Relaxed structures from a DFT study of C on Si's site near the interface of nitrided SiO2 on 4H-SiC(11-20)

They can include metastable forms and reference structures, such as a clean host or a free molecule. Learned potentials proposed many of the starting structures, and made any amorphous part.

A periodic cell (C69H4N12O60Si106, charge -2), relaxed in r2SCAN:
251
Lattice="10.6618 0 0 0 10.0772 0 0.2082 1.0451 27.3764" pbc="T T T"
Si 2.602 0.227 0.61
C 2.795 2.183 0.554
Si 8.033 0.413 0.734
Si 0.977 2.814 0.664
Si 10.014 5.349 0.679
Si 6.229 7.838 0.726
C 6.316 9.707 0.7
Si 6.294 2.869 0.781
N 0.91 4.59 0.845
Si 4.619 5.31 0.776
N 0.991 9.992 0.768
N 7.881 2.166 0.91
N 6.24 4.624 0.891
N 4.653 7.061 0.889
C 0.976 7.407 0.927
N 10.244 7.065 0.958
Si 0.117 0.296 2.122
C 8.949 4.679 2.118
C 1.82 7.147 2.121
C 7.27 7.186 2.128
Si 9.085 7.824 2.142
C 3.627 9.681 2.118
C 8.999 9.719 2.138
Si 5.378 0.275 2.192
C 0.031 2.181 2.186
C 5.375 2.157 2.241
Si 3.611 2.761 2.188
Si 8.931 2.798 2.195
C 3.613 4.65 2.207
Si 1.839 5.242 2.198
Si 7.195 5.303 2.188
Si 3.619 7.789 2.164
Si 2.723 0.22 3.685
Si 8.097 0.252 3.713
C 2.708 2.131 3.717
Si 0.921 2.768 3.727
C 6.302 4.674 3.75
Si 4.507 5.294 3.742
Si 9.845 5.296 3.711
C 4.516 7.188 3.723
C 9.857 7.197 3.741
Si 0.98 7.826 3.711
Si 6.32 7.811 3.7
C 0.945 9.704 3.721
C 6.305 9.7 3.716
C 8.072 2.155 3.755
Si 6.291 2.777 3.757
C 0.952 4.65 3.751
Si 3.628 7.814 5.25
Si 0.072 0.247 5.256
Si 5.406 0.248 5.255
C 0.062 2.139 5.288
C 5.393 2.144 5.282
Si 3.611 2.759 5.26
Si 8.954 2.77 5.281
C 3.62 4.651 5.278
C 8.955 4.661 5.263
Si 1.844 5.291 5.264
Si 7.181 5.292 5.275
C 1.858 7.18 5.253
C 7.184 7.186 5.255
Si 8.963 7.813 5.262
C 3.627 9.699 5.252
C 8.957 9.697 5.268
C 2.727 2.141 6.815
C 8.059 2.144 6.828
Si 0.952 2.763 6.811
Si 6.281 2.769 6.811
C 0.958 4.652 6.815
C 6.289 4.657 6.818
Si 4.51 5.284 6.806
Si 9.846 5.289 6.798
C 4.515 7.182 6.804
C 9.851 7.18 6.803
Si 0.967 7.805 6.785
Si 6.294 7.809 6.79
C 0.961 9.692 6.815
C 6.289 9.696 6.803
Si 2.737 10.323 6.796
Si 8.069 10.322 6.8
Si 3.615 2.766 8.348
C 8.952 4.653 8.349
Si 1.845 5.285 8.341
Si 7.179 5.289 8.341
C 1.852 7.179 8.33
C 7.184 7.18 8.331
Si 3.626 7.808 8.339
Si 8.96 7.805 8.328
C 3.622 9.695 8.348
C 8.958 9.692 8.348
Si 5.398 10.325 8.331
C 0.063 2.138 8.359
C 5.391 2.143 8.352
Si 8.95 2.764 8.359
C 3.62 4.655 8.353
Si 0.072 10.323 8.353
C 2.723 2.138 9.908
C 8.052 2.138 9.907
Si 0.941 2.758 9.892
Si 6.278 2.766 9.881
C 0.953 4.647 9.889
C 6.286 4.654 9.89
Si 4.51 5.286 9.879
Si 9.837 5.276 9.882
C 4.524 7.181 9.887
C 9.853 7.173 9.873
Si 0.972 7.801 9.867
Si 6.3 7.804 9.862
C 0.96 9.688 9.914
C 6.292 9.692 9.872
Si 2.736 10.315 9.889
Si 8.072 10.322 9.884
C 5.393 2.149 11.421
C 10.714 2.129 11.44
Si 8.931 2.749 11.447
Si 3.605 2.767 11.444
C 8.936 4.642 11.439
C 3.632 4.658 11.428
Si 1.846 5.271 11.41
Si 7.164 5.287 11.422
C 1.861 7.176 11.4
C 7.19 7.184 11.402
Si 3.641 7.803 11.421
Si 8.979 7.802 11.404
C 3.625 9.698 11.445
C 8.953 9.692 11.433
Si 5.413 10.325 11.397
Si 10.73 10.308 11.457
Si 9.852 5.283 12.943
C 9.9 7.169 12.946
C 6.307 9.692 12.945
C 2.675 2.143 13.033
C 8.029 2.124 13.039
Si 0.9 2.719 13
Si 6.257 2.77 12.972
C 0.94 4.624 12.97
C 6.276 4.66 13.013
Si 4.491 5.286 12.982
C 4.566 7.17 13.002
Si 1.006 7.789 12.951
Si 6.333 7.797 12.957
Si 2.719 10.335 12.988
Si 8.084 10.295 12.994
C 0.965 9.676 13.076
N 2.022 7.104 14.229
N 10.588 2.002 14.329
N 5.233 2.139 14.266
N 3.501 4.626 14.311
N 7.332 7.137 14.27
N 9.024 9.578 14.347
Si 1.888 5.369 14.398
Si 8.948 7.815 14.417
Si 5.356 10.449 14.355
Si 9.001 2.76 14.527
Si 3.647 2.872 14.456
C 9.005 4.665 14.542
Si 7.247 5.378 14.454
Si 3.599 7.817 14.458
C 3.66 9.681 14.471
Si 10.614 10.325 14.557
H 3.149 10.036 15.376
O 6.341 10.09 15.582
O 0.926 5.156 15.729
O 9.65 7.11 15.739
H 8.424 2.27 15.8
O 6.464 4.934 15.811
Si 9.983 5.498 15.905
O 4.181 7.315 15.9
O 3.123 2.524 15.989
O 0.45 9.895 16.094
O 4.138 4.665 17.135
Si 5.723 5.034 17.222
Si 6.383 9.997 17.159
Si 3.311 3.304 17.41
O 9.531 5.063 17.406
Si 4.619 7.582 17.425
O 5.126 9.103 17.639
O 7.763 9.327 17.601
Si 0.528 9.964 17.726
O 6.4 1.397 17.764
O 5.815 6.546 17.779
O 0.382 1.434 18.143
O 1.894 3.554 18.125
O 6.382 3.978 18.252
O 1.943 9.429 18.312
O 4.197 2.471 18.496
O 3.396 7.318 18.451
O 10.068 9.142 18.581
Si 5.804 2.539 18.707
Si 0.919 2.645 19.05
Si 9.841 5.015 18.989
Si 8.514 9.276 19.023
O 0.406 6.025 19.332
O 10.284 3.527 19.441
Si 2.73 8.473 19.365
O 7.877 8.014 19.8
O 8.584 5.485 19.913
O 8.247 10.578 19.964
O 3.946 9.229 20.108
O 6.26 2.284 20.218
O 1.724 2.127 20.348
O 1.767 7.864 20.518
Si 0.631 6.752 20.767
Si 8.398 6.855 20.788
Si 7.17 1.182 20.981
O 9.872 7.378 21.249
Si 4.544 9.756 21.514
O 6.139 10.097 21.479
O 3.786 1.076 21.758
Si 2.347 1.792 21.797
O 0.999 5.666 21.914
O 7.405 6.655 22.037
O 7.985 1.983 22.127
O 9.612 4.112 22.633
O 4.211 8.638 22.63
O 1.296 10.903 22.564
O 2.629 3.133 22.658
O 6.926 4.261 22.916
Si 8.239 3.307 23.044
Si 10.795 5.112 23.181
Si 6.769 5.835 23.311
O 5.232 6.341 23.578
O 10.148 6.338 23.975
Si 4.802 7.896 23.953
Si 2.312 3.363 24.237
O 6.249 8.557 24.165
Si 1.007 10.799 24.168
O 1.134 4.458 24.25
O 10.081 10.87 24.346
O 8.463 2.843 24.579
O 7.652 5.999 24.665
O 1.662 9.482 24.786
O 1.722 1.999 24.857
O 8.84 8.273 24.939
O 7.529 10.539 24.938
O 3.594 3.798 25.092
Si 9.068 6.679 25.115
Si 8.834 1.383 25.172
O 3.808 8.162 25.206
Si 7.4 8.961 25.196
Si 2.689 9.102 25.997
Si 4.072 4.041 26.632
O 9.525 6.173 26.575
O 6.992 8.424 26.648
O 9.12 1.32 26.739
O 3.369 10.424 26.675
O 5.633 3.513 26.807
H 0.433 3.576 26.803
O 4.167 5.676 26.812
O 1.808 8.24 27.068
H 5.979 11.093 27.187

A periodic cell (C69H4N12O60Si106, charge -2), relaxed in r2SCAN:
251
Lattice="10.6618 0 0 0 10.0772 0 0.2082 1.0451 27.3764" pbc="T T T"
Si 2.742 0.149 0.643
C 2.755 2.156 0.566
Si 0.968 2.893 0.63
Si 8.039 0.398 0.743
Si 9.912 5.438 0.659
Si 6.201 7.824 0.745
C 6.324 9.702 0.723
Si 6.287 2.878 0.783
N 0.858 4.645 0.82
Si 4.591 5.322 0.775
N 9.757 7.062 0.832
N 7.862 2.151 0.907
N 6.217 4.629 0.894
N 4.622 7.064 0.883
N 1.182 9.52 0.932
C 1.876 8.153 0.965
Si 0.121 0.168 2.138
C 0.062 2.095 2.11
C 8.927 4.63 2.134
Si 1.782 5.342 2.128
Si 8.976 7.763 2.105
Si 3.551 7.869 2.077
Si 5.423 0.303 2.236
C 5.369 2.186 2.249
Si 3.59 2.781 2.194
Si 8.928 2.767 2.173
C 3.564 4.681 2.203
Si 7.176 5.302 2.198
C 1.801 7.222 2.198
C 7.166 7.186 2.197
C 8.979 9.695 2.158
C 3.703 9.755 2.207
Si 8.095 0.244 3.726
Si 2.739 0.251 3.713
C 2.696 2.151 3.73
Si 0.922 2.77 3.688
C 0.931 4.67 3.719
Si 4.482 5.327 3.734
Si 9.812 5.301 3.692
C 4.496 7.211 3.736
C 9.799 7.196 3.75
Si 0.914 7.808 3.715
Si 6.266 7.809 3.729
C 8.069 2.147 3.757
Si 6.284 2.793 3.759
C 6.274 4.68 3.763
C 0.952 9.697 3.753
C 6.315 9.708 3.755
Si 1.818 5.292 5.249
Si 3.609 7.811 5.244
Si 0.066 0.252 5.266
Si 5.399 0.255 5.265
C 0.054 2.15 5.268
C 5.381 2.152 5.291
Si 3.6 2.778 5.259
Si 8.941 2.776 5.273
C 3.598 4.664 5.281
C 8.934 4.664 5.271
Si 7.159 5.303 5.276
C 1.826 7.184 5.265
C 7.163 7.194 5.288
Si 8.938 7.809 5.266
C 3.617 9.705 5.278
C 8.956 9.698 5.289
C 2.716 2.149 6.82
C 8.047 2.149 6.83
Si 0.939 2.772 6.796
Si 6.269 2.776 6.811
C 0.937 4.659 6.814
C 6.268 4.664 6.828
Si 4.489 5.296 6.803
Si 9.825 5.293 6.796
C 4.492 7.191 6.822
C 9.83 7.186 6.823
Si 0.946 7.807 6.793
Si 6.271 7.812 6.801
C 0.95 9.699 6.829
C 6.278 9.701 6.821
Si 2.724 10.329 6.804
Si 8.057 10.331 6.805
Si 3.602 2.772 8.35
Si 1.825 5.29 8.338
Si 7.159 5.294 8.346
C 1.834 7.185 8.348
Si 3.61 7.811 8.345
Si 8.944 7.807 8.341
Si 5.387 10.331 8.34
C 5.378 2.149 8.358
C 10.712 2.144 8.356
Si 8.935 2.769 8.354
C 3.602 4.661 8.359
C 8.935 4.658 8.357
C 7.166 7.186 8.351
C 3.609 9.701 8.365
C 8.944 9.697 8.362
Si 10.72 10.326 8.355
C 2.709 2.145 9.913
C 8.041 2.144 9.911
Si 0.929 2.763 9.889
Si 6.263 2.772 9.881
C 0.935 4.652 9.892
C 6.269 4.661 9.898
Si 4.494 5.291 9.882
Si 9.82 5.284 9.885
C 4.506 7.188 9.902
C 9.836 7.179 9.89
Si 0.953 7.803 9.875
Si 6.284 7.81 9.875
C 0.946 9.693 9.923
C 6.277 9.698 9.884
Si 2.722 10.325 9.898
Si 8.056 10.327 9.889
C 10.702 2.136 11.44
C 5.379 2.155 11.425
Si 3.59 2.772 11.445
C 8.921 4.648 11.445
C 3.616 4.665 11.433
Si 1.829 5.275 11.415
Si 7.147 5.293 11.427
C 1.846 7.182 11.412
C 7.175 7.19 11.417
Si 3.628 7.807 11.436
Si 8.963 7.806 11.415
C 8.939 9.698 11.443
Si 5.397 10.33 11.405
Si 8.917 2.753 11.452
C 3.609 9.704 11.457
Si 10.717 10.315 11.465
Si 9.84 5.288 12.948
C 2.663 2.149 13.039
C 8.016 2.131 13.042
Si 0.887 2.726 13.002
Si 6.246 2.775 12.975
C 0.928 4.631 12.974
C 6.262 4.665 13.016
Si 4.477 5.294 12.988
C 4.551 7.177 13.014
C 9.886 7.176 12.958
Si 0.994 7.793 12.964
Si 6.318 7.802 12.968
C 6.292 9.698 12.953
Si 2.704 10.341 12.998
Si 8.07 10.302 13.004
C 0.95 9.682 13.079
N 2.01 7.11 14.24
N 10.574 2.009 14.328
N 5.221 2.146 14.264
N 3.489 4.63 14.314
N 7.32 7.142 14.279
Si 1.877 5.374 14.403
Si 8.935 7.819 14.432
N 9.009 9.583 14.354
Si 5.344 10.458 14.365
Si 8.988 2.768 14.53
Si 3.636 2.877 14.464
C 8.993 4.671 14.543
Si 7.235 5.383 14.459
Si 3.587 7.824 14.471
C 3.647 9.69 14.481
Si 10.6 10.332 14.561
H 3.138 10.045 15.386
O 6.338 10.104 15.583
O 0.916 5.156 15.729
O 9.639 7.111 15.75
H 8.412 2.278 15.804
O 6.455 4.93 15.808
Si 9.974 5.498 15.91
O 4.178 7.321 15.905
O 3.129 2.524 15.997
O 0.445 9.901 16.086
O 4.143 4.67 17.139
Si 5.728 5.039 17.227
Si 6.393 10.003 17.161
Si 3.324 3.306 17.42
O 9.532 5.044 17.403
Si 4.628 7.588 17.429
O 5.135 9.109 17.634
O 7.772 9.321 17.586
Si 0.533 9.963 17.72
O 6.416 1.402 17.767
O 5.828 6.553 17.77
O 0.391 1.431 18.143
O 1.903 3.553 18.12
O 6.396 3.985 18.247
O 1.955 9.425 18.281
O 4.218 2.478 18.5
O 3.412 7.321 18.457
O 10.077 9.129 18.564
Si 5.826 2.546 18.712
Si 9.861 5.01 18.985
Si 8.524 9.264 19.01
Si 0.936 2.64 19.051
O 0.424 6.029 19.306
O 10.305 3.524 19.442
Si 2.74 8.487 19.355
O 7.88 8.005 19.785
O 8.603 5.481 19.897
O 8.268 10.576 19.936
O 3.947 9.266 20.084
O 6.302 2.304 20.216
O 1.765 2.122 20.33
O 1.775 7.88 20.502
Si 0.645 6.759 20.745
Si 8.415 6.849 20.775
Si 7.206 1.184 20.967
O 9.887 7.391 21.215
O 6.158 10.11 21.439
Si 4.568 9.759 21.494
O 3.79 1.058 21.788
Si 2.358 1.793 21.796
O 1.014 5.67 21.882
O 7.436 6.616 22.02
O 8.041 1.953 22.113
O 1.267 10.934 22.538
O 9.672 4.08 22.623
O 4.295 8.601 22.578
O 2.641 3.133 22.653
O 6.988 4.217 22.916
Si 8.307 3.268 23.046
Si 10.822 5.124 23.165
Si 6.819 5.794 23.303
O 5.285 6.315 23.555
O 10.14 6.345 23.926
Si 4.928 7.892 23.899
O 6.391 8.524 24.08
Si 1.045 10.788 24.15
Si 2.316 3.376 24.232
O 1.188 4.518 24.236
O 10.13 10.74 24.405
O 8.559 2.778 24.565
O 7.68 5.962 24.658
O 1.871 9.534 24.689
O 1.658 2.039 24.842
O 8.88 8.222 25.03
O 7.579 10.505 25.006
O 3.603 3.764 25.095
Si 9.101 6.623 25.133
Si 8.9 1.327 25.207
O 3.994 8.228 25.175
Si 7.443 8.918 25.228
Si 2.898 9.211 25.92
O 9.564 6.001 26.531
Si 4.057 4.014 26.64
O 6.906 8.408 26.642
O 3.52 10.601 26.569
O 9.189 1.335 26.777
O 5.617 3.497 26.824
H 0.457 3.587 26.766
O 4.14 5.647 26.825
O 2.005 8.513 27.086
H 5.98 11.102 27.221

A periodic cell (C69H4N12O60Si106, charge -2), relaxed in r2SCAN:
251
Lattice="10.6618 0 0 0 10.0772 0 0.2082 1.0451 27.3764" pbc="T T T"
C 2.686 2.065 0.557
Si 0.929 2.853 0.646
Si 2.554 10.082 0.6
Si 8.001 0.409 0.749
Si 4.566 5.29 0.748
Si 10.08 5.499 0.665
Si 6.212 7.816 0.699
C 6.292 9.693 0.697
Si 6.255 2.857 0.78
N 7.842 2.163 0.91
N 0.888 4.598 0.859
N 6.202 4.607 0.884
N 4.655 7.032 0.899
N 10.174 7.216 1.008
N 0.955 9.435 0.968
C 0.655 8.032 1.558
C 0.021 2.104 2.136
C 8.952 4.705 2.094
Si 1.808 5.318 2.148
C 7.223 7.189 2.14
Si 3.599 7.749 2.149
C 3.598 9.648 2.139
Si 0.05 0.174 2.212
Si 5.344 0.261 2.187
C 5.325 2.15 2.242
Si 3.55 2.738 2.181
Si 8.917 2.806 2.159
C 3.566 4.651 2.202
Si 7.177 5.305 2.166
C 1.821 7.2 2.172
Si 9.042 7.833 2.211
C 8.917 9.725 2.192
Si 0.869 7.867 3.642
Si 2.694 0.225 3.71
Si 8.038 0.268 3.736
C 2.678 2.129 3.725
C 8.044 2.174 3.749
Si 0.897 2.764 3.702
Si 6.253 2.783 3.749
C 0.923 4.661 3.73
C 6.272 4.675 3.743
Si 4.475 5.284 3.734
Si 9.806 5.301 3.714
C 4.476 7.178 3.739
Si 6.273 7.803 3.701
C 6.257 9.7 3.731
C 9.784 7.176 3.806
C 0.927 9.739 3.806
Si 5.367 0.246 5.261
Si 0.04 0.262 5.297
C 5.361 2.146 5.287
C 10.687 2.156 5.284
Si 3.578 2.766 5.257
Si 8.916 2.778 5.282
C 3.583 4.654 5.28
C 8.917 4.658 5.277
Si 1.8 5.309 5.256
Si 7.145 5.296 5.27
C 1.8 7.194 5.277
C 7.139 7.19 5.274
Si 3.57 7.801 5.26
Si 8.919 7.81 5.291
C 3.594 9.695 5.271
C 8.918 9.705 5.292
C 2.695 2.145 6.819
C 8.024 2.147 6.835
Si 0.918 2.776 6.804
Si 6.248 2.772 6.811
C 0.922 4.661 6.82
C 6.252 4.661 6.823
Si 4.472 5.29 6.804
Si 9.81 5.294 6.803
C 4.475 7.185 6.821
C 9.81 7.186 6.836
Si 0.931 7.805 6.797
Si 6.248 7.809 6.797
C 0.923 9.698 6.847
C 6.254 9.698 6.817
Si 2.698 10.325 6.802
Si 8.03 10.331 6.814
Si 1.809 5.292 8.342
Si 7.144 5.292 8.344
C 7.148 7.185 8.346
Si 3.59 7.807 8.347
Si 5.366 10.329 8.339
C 5.359 2.147 8.357
C 10.694 2.145 8.363
Si 3.583 2.77 8.351
Si 8.917 2.769 8.359
C 3.586 4.658 8.358
C 8.918 4.657 8.36
C 1.816 7.185 8.359
Si 8.927 7.807 8.351
C 3.589 9.699 8.362
C 8.923 9.697 8.368
Si 10.701 10.326 8.368
C 2.693 2.144 9.915
C 8.024 2.144 9.914
Si 0.913 2.763 9.894
Si 6.247 2.771 9.881
C 0.921 4.652 9.896
C 6.255 4.66 9.895
Si 4.479 5.29 9.882
Si 9.806 5.284 9.888
C 4.491 7.187 9.901
C 9.821 7.179 9.895
Si 0.938 7.803 9.883
Si 6.268 7.809 9.873
C 0.929 9.693 9.93
C 6.26 9.697 9.882
Si 2.705 10.324 9.9
Si 8.038 10.327 9.894
C 10.688 2.137 11.444
C 5.365 2.155 11.425
Si 3.576 2.772 11.448
C 8.909 4.648 11.447
C 3.603 4.664 11.433
Si 1.817 5.275 11.418
Si 7.135 5.293 11.424
C 1.834 7.182 11.417
C 7.162 7.19 11.414
Si 3.615 7.806 11.437
Si 8.95 7.806 11.42
C 8.925 9.698 11.446
Si 5.383 10.329 11.406
Si 8.903 2.753 11.456
C 3.596 9.704 11.457
Si 10.703 10.316 11.47
C 2.652 2.15 13.044
C 8.004 2.131 13.044
Si 0.876 2.727 13.006
Si 6.235 2.776 12.974
C 0.918 4.631 12.975
C 6.253 4.666 13.011
Si 4.467 5.294 12.987
Si 9.831 5.288 12.951
C 4.541 7.177 13.01
C 9.876 7.176 12.96
Si 0.984 7.794 12.967
Si 6.306 7.802 12.967
C 6.28 9.698 12.952
Si 2.695 10.341 13.002
Si 8.058 10.302 13.007
C 0.939 9.682 13.08
N 2.002 7.111 14.242
N 10.562 2.009 14.328
N 5.212 2.148 14.262
N 3.482 4.631 14.314
N 7.31 7.142 14.276
Si 1.872 5.375 14.403
Si 8.926 7.819 14.434
N 8.998 9.582 14.353
Si 5.339 10.461 14.369
Si 8.977 2.768 14.533
Si 3.63 2.878 14.47
C 8.987 4.671 14.545
Si 7.229 5.382 14.453
Si 3.581 7.824 14.47
C 3.642 9.69 14.484
Si 10.589 10.331 14.557
H 3.131 10.042 15.39
O 6.351 10.127 15.578
O 0.914 5.155 15.727
H 8.401 2.279 15.806
O 6.443 4.922 15.793
O 9.63 7.108 15.751
Si 9.973 5.497 15.914
O 4.183 7.314 15.895
O 3.138 2.527 16.007
O 0.444 9.895 16.073
O 4.151 4.675 17.146
Si 5.737 5.042 17.22
Si 6.41 10.009 17.157
Si 3.343 3.305 17.433
O 9.56 5.043 17.413
Si 4.646 7.59 17.414
O 5.148 9.112 17.606
O 7.783 9.32 17.588
O 5.85 6.56 17.75
Si 0.545 9.958 17.705
O 6.437 1.402 17.777
O 0.405 1.427 18.123
O 1.924 3.542 18.139
O 6.421 3.994 18.23
O 1.968 9.412 18.245
O 4.249 2.486 18.509
O 3.44 7.322 18.45
O 10.094 9.124 18.552
Si 5.858 2.56 18.714
Si 9.904 5.003 18.993
Si 8.546 9.273 19.009
Si 0.953 2.618 19.056
O 0.479 6.004 19.323
Si 2.766 8.499 19.331
O 10.327 3.51 19.449
O 7.92 8.017 19.8
O 8.646 5.49 19.892
O 8.309 10.596 19.923
O 3.965 9.324 20.018
O 6.359 2.347 20.214
O 1.776 2.067 20.324
O 1.82 7.886 20.49
Si 0.705 6.755 20.753
Si 8.472 6.855 20.774
Si 7.252 1.212 20.956
O 9.946 7.391 21.211
Si 4.605 9.756 21.442
O 6.186 10.145 21.396
O 3.794 1.017 21.814
Si 2.355 1.741 21.8
O 1.079 5.682 21.907
O 7.516 6.609 22.027
O 8.095 1.964 22.112
O 4.392 8.52 22.44
O 1.256 10.893 22.538
O 2.628 3.092 22.643
O 9.711 4.116 22.627
O 7.044 4.217 22.937
Si 8.364 3.276 23.05
Si 0.22 5.131 23.184
Si 6.897 5.796 23.309
O 5.365 6.296 23.538
Si 5.005 7.887 23.81
O 10.24 6.367 23.963
O 6.481 8.521 23.976
Si 2.322 3.308 24.227
Si 1.063 10.71 24.158
O 1.201 4.458 24.256
O 10.143 10.74 24.43
O 8.616 2.796 24.573
O 7.774 5.986 24.66
O 1.829 9.422 24.655
O 1.699 1.961 24.847
O 8.922 8.296 24.99
O 7.571 10.545 24.986
O 3.619 3.689 25.083
Si 9.169 6.709 25.113
O 4.112 8.285 25.052
Si 8.915 1.335 25.211
Si 7.458 8.951 25.167
Si 2.8 8.886 25.899
Si 4.03 3.933 26.635
O 9.589 6.233 26.588
O 6.94 8.422 26.594
O 3.328 10.321 26.66
O 9.159 1.32 26.796
O 5.594 3.429 26.835
H 0.381 3.597 26.79
O 4.129 5.556 26.836
O 2.142 7.834 26.8
H 5.957 11.081 27.184
